Relaxed surfaces of Pd2S (P42/nnm)

Miller indices refer to the conventional cell with roughly a = 4.0 Å, c = 7.2 Å. A slab's termination, or an adsorbate's site, needn't be the most stable one. Unless it was free, the lattice is the bulk crystal's, which may come from another functional.

A (101) slab (40 Pd and 20 S atoms), relaxed in r2SCAN with the first 32 atoms held:
60
Lattice="7.7306 0 0 0 8.2664 0 0 0 31.3635" pbc="T T F"
S 1.933 0.518 12.265
S 5.798 0.518 12.265
Pd 2.899 2.585 12.265
Pd 6.764 2.585 12.265
S 0 4.652 12.265
S 3.865 4.652 12.265
Pd 2.899 6.718 12.265
Pd 6.764 6.718 12.265
Pd 0.966 1.681 13.973
Pd 4.832 1.681 13.973
Pd 0.966 5.815 13.973
Pd 4.832 5.815 13.973
Pd 2.899 0.778 15.682
Pd 6.764 0.778 15.682
S 0 2.844 15.682
S 3.865 2.844 15.682
Pd 2.899 4.911 15.682
Pd 6.764 4.911 15.682
S 1.933 6.978 15.682
S 5.798 6.978 15.682
Pd 0.966 4.007 17.39
Pd 4.832 4.007 17.39
Pd 0.966 8.14 17.39
Pd 4.832 8.14 17.39
S 0 1.037 19.098
S 3.865 1.037 19.098
Pd 2.899 3.104 19.098
Pd 6.764 3.104 19.098
S 1.933 5.17 19.098
S 5.798 5.17 19.098
Pd 2.899 7.237 19.098
Pd 6.764 7.237 19.098
S 6.25 3.672 8.531
S 3.413 7.805 8.531
S 2.661 3.596 8.713
S 7.003 7.729 8.713
Pd 5.957 1.474 9.127
Pd 0.55 2.828 9.09
Pd 3.706 5.607 9.127
Pd 1.383 6.961 9.09
Pd 3.057 1.544 9.656
Pd 6.606 5.677 9.656
Pd 4.944 3.634 10.49
Pd 4.72 7.767 10.49
Pd 0.32 0.56 10.695
Pd 1.612 4.694 10.695
Pd 5.478 0.995 20.668
Pd 4.186 5.128 20.668
Pd 1.078 2.055 20.873
Pd 0.854 6.188 20.873
Pd 2.741 0.011 21.708
Pd 6.922 4.144 21.708
Pd 7.571 0.082 22.237
Pd 2.092 4.215 22.237
Pd 4.415 2.861 22.273
Pd 5.248 6.994 22.273
S 6.526 2.092 22.65
S 3.137 6.226 22.65
S 2.385 2.017 22.832
S 7.278 6.15 22.832

A (101) slab (20 Pd and 10 S atoms), relaxed in r2SCAN with the first 12 atoms held:
30
Lattice="3.8653 0 0 0 8.2664 0 0 0 29.6552" pbc="T T F"
S 1.933 0.518 12.265
Pd 2.899 2.585 12.265
S 0 4.652 12.265
Pd 2.899 6.718 12.265
Pd 0.966 1.681 13.973
Pd 0.966 5.815 13.973
Pd 2.899 0.778 15.682
S 0 2.844 15.682
Pd 2.899 4.911 15.682
S 1.933 6.978 15.682
Pd 0.966 4.007 17.39
Pd 0.966 8.14 17.39
S 3.553 1.035 8.321
S 2.245 5.169 8.321
Pd 0.303 3.941 8.376
Pd 1.629 8.074 8.376
Pd 2.27 2.524 9.519
Pd 3.528 6.657 9.519
Pd 0.433 0.859 10.594
Pd 1.5 4.992 10.594
S 3.862 1.008 19.123
Pd 2.914 3.066 19.068
S 1.936 5.141 19.123
Pd 2.884 7.199 19.068
Pd 1.108 2.133 20.932
Pd 0.824 6.266 20.932
Pd 3.136 0.173 21.507
Pd 2.662 4.306 21.507
S 3.034 2.272 22.412
S 2.764 6.405 22.412
